Relaxed structures: Fm-3m Cu(111) on Im-3m Mo(110)

6 cells of Cu(111) on 5 of Mo(110), with [10-1] along [1-13]; the film is strained by +4.0% and +1.9% in the plane and −1.9% along its normal. The learned potential PET-MAD placed the film on the substrate, for up to three pairs of terminations. DFT then relaxed up to 6 Å on each side of the interface, with the rest of the substrate held and the rest of the film rigid, and the same atoms of each slab alone.

The interface (Cu36Mo30), relaxed in r2SCAN+rVV10:
66
Lattice="0.909 5.142 0 -6.3629 2.571 0 0 0 38.4" pbc="T T F"
Mo -1.819 1.288 7.607
Mo -5.455 3.859 7.607
Mo -2.728 3.859 7.607
Mo -0.001 3.859 7.607
Mo -3.637 6.43 7.607
Mo 0 0 9.728
Mo -3.636 2.571 9.728
Mo -0.909 2.571 9.728
Mo -4.545 5.142 9.728
Mo -1.818 5.142 9.728
Mo -1.818 1.286 11.954
Mo -5.454 3.856 11.954
Mo -2.727 3.857 11.954
Mo 0 3.856 11.954
Mo -3.636 6.428 11.954
Mo -6.361 2.57 14.173
Mo -3.634 2.571 14.171
Mo -0.906 2.572 14.172
Mo -4.546 5.143 14.179
Mo -1.814 5.143 14.179
Mo -1.807 1.294 16.394
Mo -5.457 3.851 16.394
Mo -2.722 3.856 16.39
Mo 0.003 3.858 16.404
Mo -3.635 6.43 16.392
Mo -3.634 2.571 18.555
Mo -0.85 2.627 18.579
Mo -4.51 5.113 18.571
Mo 0.858 5.092 18.584
Mo -1.838 5.174 18.571
Cu -1.586 1.897 20.839
Cu -3.249 3.888 20.759
Cu -3.078 6.371 20.76
Cu -5.648 3.167 20.858
Cu -0.864 4.589 20.861
Cu -5.442 5.624 20.879
Cu -2.933 2.464 22.823
Cu -2.386 5.059 22.822
Cu -4.411 6.76 22.848
Cu -0.866 0.701 22.862
Cu -0.508 3.237 22.876
Cu -4.784 4.224 22.871
Cu -2.378 1.066 24.849
Cu 0.048 1.893 24.872
Cu -4.365 2.77 24.862
Cu -1.955 3.63 24.854
Cu 0.478 4.457 24.865
Cu -3.885 5.354 24.866
Cu -1.441 2.219 26.869
Cu -5.834 3.076 26.869
Cu -3.41 3.933 26.869
Cu -0.986 4.79 26.869
Cu -5.38 5.647 26.869
Cu -2.956 6.504 26.869
Cu -0.948 0.805 28.865
Cu -2.917 2.519 28.865
Cu -0.493 3.376 28.865
Cu -4.886 4.233 28.865
Cu -2.462 5.09 28.865
Cu -4.432 6.804 28.865
Cu -2.416 1.109 30.848
Cu 0.007 1.966 30.848
Cu -4.386 2.823 30.848
Cu -1.962 3.68 30.848
Cu 0.462 4.537 30.848
Cu -3.931 5.394 30.848

The strained slab of Fm-3m Cu(111) alone (Cu36), relaxed in r2SCAN+rVV10:
36
Lattice="0.909 5.142 0 -6.3629 2.571 0 0 0 23.04" pbc="T T F"
Cu -1.401 2.155 6.544
Cu -5.792 3.01 6.542
Cu -3.367 3.871 6.544
Cu -0.943 4.726 6.544
Cu -5.337 5.582 6.543
Cu -2.913 6.44 6.543
Cu -0.901 0.748 8.527
Cu -2.873 2.464 8.525
Cu -0.445 3.319 8.527
Cu -4.842 4.179 8.526
Cu -2.415 5.035 8.527
Cu -4.388 6.75 8.527
Cu -2.377 1.063 10.522
Cu 0.047 1.916 10.523
Cu -4.346 2.775 10.523
Cu -1.922 3.632 10.522
Cu 0.501 4.488 10.523
Cu -3.892 5.346 10.522
Cu -1.425 2.228 12.518
Cu -5.819 3.085 12.518
Cu -3.395 3.942 12.518
Cu -0.971 4.799 12.518
Cu -5.364 5.656 12.518
Cu -2.94 6.513 12.518
Cu -0.932 0.815 14.515
Cu -2.902 2.529 14.515
Cu -0.478 3.386 14.515
Cu -4.871 4.243 14.515
Cu -2.447 5.1 14.515
Cu -4.417 6.814 14.515
Cu -2.401 1.118 16.498
Cu 0.023 1.975 16.498
Cu -4.37 2.832 16.498
Cu -1.947 3.689 16.498
Cu 0.477 4.546 16.498
Cu -3.916 5.403 16.498
